Relaxed structures from a DFT study of interstitial B at the Σ3 (111)[1-10] symmetric tilt grain boundary in bcc W; one B atom per 0.17 nm² of boundary, pulled along its normal at 0 K with the lateral lattice held, 30-site bicrystal 4.5 Å across at its narrowest with boundaries 14 Å apart

They can include metastable forms, forms that only their symmetry keeps from distorting, and reference structures, such as a clean host or a free molecule. Many lattices were held, and may come from another functional. Learned potentials proposed many of the starting structures, and made any amorphous part.

A periodic cell (30 W atoms), relaxed in RPBE with the lattice held, which leaves a tensile stress of 41.3 GPa along z:
30
Lattice="4.5238 0 0 2.2619 3.9177 0 0 0 34.3941" pbc="T T T"
W 4.516 2.611 1.436
W 2.253 1.307 2.65
W 6.777 3.917 3.741
W 4.516 2.612 4.795
W 2.254 1.306 5.88
W 4.516 0 6.945
W 4.516 2.612 8.045
W 2.254 1.306 9.129
W 4.516 0 10.23
W 4.516 2.612 11.294
W 2.254 1.306 12.379
W 4.516 0 13.431
W 4.515 2.611 14.522
W 2.253 1.306 15.734
W 6.772 3.917 17.187
W 2.253 1.304 18.632
W 4.515 2.611 19.846
W 6.777 3.916 20.937
W 2.254 1.305 21.992
W 4.516 2.61 23.076
W 6.778 3.917 24.14
W 2.254 1.305 25.241
W 4.516 2.611 26.325
W 6.778 3.916 27.426
W 2.254 1.305 28.49
W 4.516 2.611 29.575
W 4.516 0 30.628
W 2.254 1.305 31.719
W 4.514 2.612 32.932
W 4.51 0.001 34.381

A periodic cell (30 W atoms), relaxed in RPBE with the lattice held, which leaves a tensile stress of 42.0 GPa along z:
30
Lattice="4.5238 0 0 2.2619 3.9177 0 0 0 34.8204" pbc="T T T"
W 4.517 2.61 1.443
W 2.254 1.304 2.69
W 6.779 3.916 3.799
W 4.516 2.61 4.867
W 2.255 1.305 5.963
W 6.778 3.916 7.035
W 4.517 2.61 8.142
W 2.255 1.305 9.23
W 6.778 3.916 10.338
W 4.517 2.611 11.409
W 2.254 1.305 12.506
W 4.516 0 13.573
W 4.515 2.611 14.684
W 2.255 1.306 15.931
W 4.521 0.004 17.391
W 2.253 1.305 18.85
W 4.516 2.609 20.098
W 6.777 3.915 21.208
W 2.253 1.303 22.276
W 4.515 2.608 23.372
W 6.777 3.915 24.444
W 2.253 1.302 25.552
W 4.515 2.609 26.64
W 6.778 3.915 27.748
W 2.254 1.303 28.819
W 4.517 2.609 29.917
W 6.778 3.915 30.985
W 2.256 1.304 32.096
W 4.516 2.61 33.344
W 4.523 0.005 34.806
